Relaxed structures: R-3 CrBr3(0001) on P63mc ZnO(0001)A

1 cell of CrBr3(0001) on 4 of ZnO(0001)A, with [11-20] along [11-20]; the film is strained by +2.2% and +2.2% in the plane and −2.4% along its normal. The learned potential PET-MAD placed the film on the substrate, for up to three pairs of terminations. DFT then relaxed up to 6 Å on each side of the interface, with the rest of the substrate held and the rest of the film rigid, and the same atoms of each slab alone.

The interface (18 Br, 6 Cr, 36 O and 36 Zn atoms), relaxed in r2SCAN+rVV10:
96
Lattice="6.4641 0 0 -3.232 5.5981 0 0 0 53.76" pbc="T T F"
Zn -1.614 2.807 7.07
O 4.848 1.047 7.898
O -0.098 3.687 7.905
O 3.324 3.684 7.904
O 1.618 0.937 7.983
Zn 1.617 4.67 8.305
Zn 0.111 1.802 8.674
Zn 3.121 1.805 8.676
Zn -1.62 4.796 8.683
O 1.618 4.664 10.378
O -0.006 1.868 10.619
O 3.228 1.867 10.624
O -1.617 4.662 10.625
Zn 1.614 0.933 11.214
Zn 4.846 0.889 11.169
Zn 0.039 3.752 11.172
Zn 3.193 3.751 11.174
O 1.616 0.933 13.156
O 4.848 0.933 13.156
O 0 3.732 13.156
O 3.232 3.732 13.156
Zn 0 1.866 13.782
Zn 3.232 1.866 13.782
Zn -1.616 4.665 13.782
Zn 1.616 4.665 13.782
O 0 1.866 15.757
O 3.232 1.866 15.757
O -1.616 4.665 15.757
O 1.616 4.665 15.757
Zn 1.616 0.933 16.383
Zn 4.848 0.933 16.383
Zn 0 3.732 16.383
Zn 3.232 3.732 16.383
O 1.616 0.933 18.358
O 4.848 0.933 18.358
O 0 3.732 18.358
O 3.232 3.732 18.358
Zn 0 1.866 18.983
Zn 3.232 1.866 18.983
Zn -1.616 4.665 18.983
Zn 1.616 4.665 18.983
O 0 1.866 20.959
O 3.232 1.866 20.959
O -1.616 4.665 20.959
O 1.616 4.665 20.959
Zn 1.616 0.933 21.584
Zn 4.848 0.933 21.584
Zn 0 3.732 21.584
Zn 3.232 3.732 21.584
O 1.616 0.933 23.56
O 4.848 0.933 23.56
O 0 3.732 23.56
O 3.232 3.732 23.56
Zn 0 1.866 24.185
Zn 3.232 1.866 24.185
Zn -1.616 4.665 24.185
Zn 1.616 4.665 24.185
O 1.614 4.668 26.124
O 0.004 1.891 26.162
O 3.248 1.851 26.162
O -1.641 4.661 26.161
Zn 1.614 0.935 26.716
Zn 4.874 0.891 26.832
Zn 3.18 3.732 26.83
Zn 0.022 3.78 26.829
O 1.613 0.939 28.78
O 4.926 0.962 28.769
O 3.205 3.658 28.767
O -0.063 3.798 28.767
Zn 3.299 1.815 29.096
Zn 0.013 1.963 29.095
Zn -1.706 4.639 29.094
Br 3.682 1.068 31.892
Br 0.463 2.718 31.89
Br -2.588 4.704 31.889
Cr 1.594 0.965 33.325
Cr 4.828 2.832 33.322
Br -0.487 1.085 34.729
Br 2.74 2.707 34.73
Br -0.7 4.702 34.73
Br 3.868 0.96 37.931
Br 0.463 2.936 37.931
Br 3.686 4.598 37.931
Cr 4.827 2.831 39.327
Cr 1.595 4.698 39.335
Br 5.786 0.971 40.73
Br 2.736 2.931 40.73
Br -0.505 4.593 40.73
Br 3.686 0.866 43.904
Br 0.636 2.826 43.904
Br -2.769 4.802 43.904
Cr 1.595 0.965 45.308
Cr 1.595 4.698 45.3
Br 5.959 0.861 46.703
Br 2.554 2.837 46.703
Br -0.496 4.797 46.703

The strained slab of R-3 CrBr3(0001) alone (18 Br and 6 Cr atoms), relaxed in r2SCAN+rVV10:
24
Lattice="6.4641 0 0 -3.232 5.5981 0 0 0 28" pbc="T T F"
Br 3.681 1.092 6.613
Br 0.443 2.71 6.613
Br -2.57 4.694 6.612
Cr 1.595 0.966 8.019
Cr 4.827 2.832 8.027
Br -0.487 1.082 9.43
Br 2.736 2.711 9.43
Br -0.697 4.703 9.43
Br 3.868 0.961 12.6
Br 0.463 2.937 12.6
Br 3.686 4.598 12.6
Cr 4.827 2.832 13.996
Cr 1.595 4.698 14.004
Br 5.786 0.971 15.4
Br 2.736 2.932 15.4
Br -0.505 4.593 15.4
Br 3.686 0.866 18.573
Br 0.636 2.827 18.573
Br -2.769 4.803 18.573
Cr 1.595 0.966 19.977
Cr 1.595 4.698 19.969
Br 5.959 0.861 21.373
Br 2.554 2.837 21.373
Br -0.496 4.798 21.373

The interface (18 Br, 6 Cr, 36 O and 36 Zn atoms), relaxed in r2SCAN+rVV10:
96
Lattice="6.4641 0 0 -3.232 5.5981 0 0 0 53.76" pbc="T T F"
O 1.612 0.902 7.153
O -0.032 3.749 7.158
O 3.259 3.75 7.156
Zn 0.236 2.005 7.735
Zn 2.99 2.005 7.731
Zn 1.613 4.393 7.725
Zn -1.618 4.667 7.662
O -0.012 1.861 9.674
O 3.242 1.861 9.67
O -1.617 4.666 9.711
O 1.615 4.678 9.667
Zn 1.615 0.912 10.31
Zn 4.846 0.931 10.313
Zn -0.019 3.743 10.309
Zn 3.249 3.742 10.308
O 1.616 0.933 12.28
O 4.848 0.933 12.28
O 0 3.732 12.28
O 3.232 3.732 12.28
Zn 0 1.866 12.905
Zn 3.232 1.866 12.905
Zn -1.616 4.665 12.905
Zn 1.616 4.665 12.905
O 0 1.866 14.881
O 3.232 1.866 14.881
O -1.616 4.665 14.881
O 1.616 4.665 14.881
Zn 1.616 0.933 15.506
Zn 4.848 0.933 15.506
Zn 0 3.732 15.506
Zn 3.232 3.732 15.506
O 1.616 0.933 17.482
O 4.848 0.933 17.482
O 0 3.732 17.482
O 3.232 3.732 17.482
Zn 0 1.866 18.107
Zn 3.232 1.866 18.107
Zn -1.616 4.665 18.107
Zn 1.616 4.665 18.107
O 0 1.866 20.082
O 3.232 1.866 20.082
O -1.616 4.665 20.082
O 1.616 4.665 20.082
Zn 1.616 0.933 20.708
Zn 4.848 0.933 20.708
Zn 0 3.732 20.708
Zn 3.232 3.732 20.708
O 1.616 0.933 22.683
O 4.848 0.933 22.683
O 0 3.732 22.683
O 3.232 3.732 22.683
Zn 0 1.866 23.309
Zn 3.232 1.866 23.309
Zn -1.616 4.665 23.309
Zn 1.616 4.665 23.309
O 0.055 1.838 25.288
O 3.183 1.838 25.288
O -1.613 4.725 25.289
O 1.621 4.664 25.255
Zn 4.85 0.962 25.824
Zn -0.021 3.719 25.829
Zn 3.262 3.717 25.833
Zn 1.62 0.933 26.157
O 4.851 0.91 27.771
O 0.03 3.749 27.779
O 3.221 3.746 27.785
Zn 1.626 4.668 28.062
O 1.621 0.937 28.237
Zn -0.133 1.946 28.661
Zn 3.383 1.948 28.675
Zn -1.605 4.496 28.672
O -1.598 2.783 29.689
Br 5.436 0.75 31.805
Br 2.366 2.75 31.822
Br -1.018 4.756 31.815
Cr 3.341 0.892 33.236
Cr 3.339 4.621 33.229
Br 1.256 0.76 34.644
Br 4.285 2.762 34.642
Br 1.264 4.75 34.645
Br 5.45 0.996 37.852
Br 2.209 2.657 37.852
Br -0.841 4.618 37.852
Cr 3.35 0.891 39.248
Cr 0.118 2.757 39.256
Br 1.259 0.991 40.652
Br 4.482 2.652 40.652
Br 1.077 4.628 40.652
Br 5.623 0.886 43.825
Br 2.218 2.862 43.825
Br -1.023 4.523 43.825
Cr 0.118 2.757 45.221
Cr 3.35 4.623 45.229
Br 1.077 0.896 46.625
Br 4.491 2.857 46.625
Br 1.25 4.518 46.625
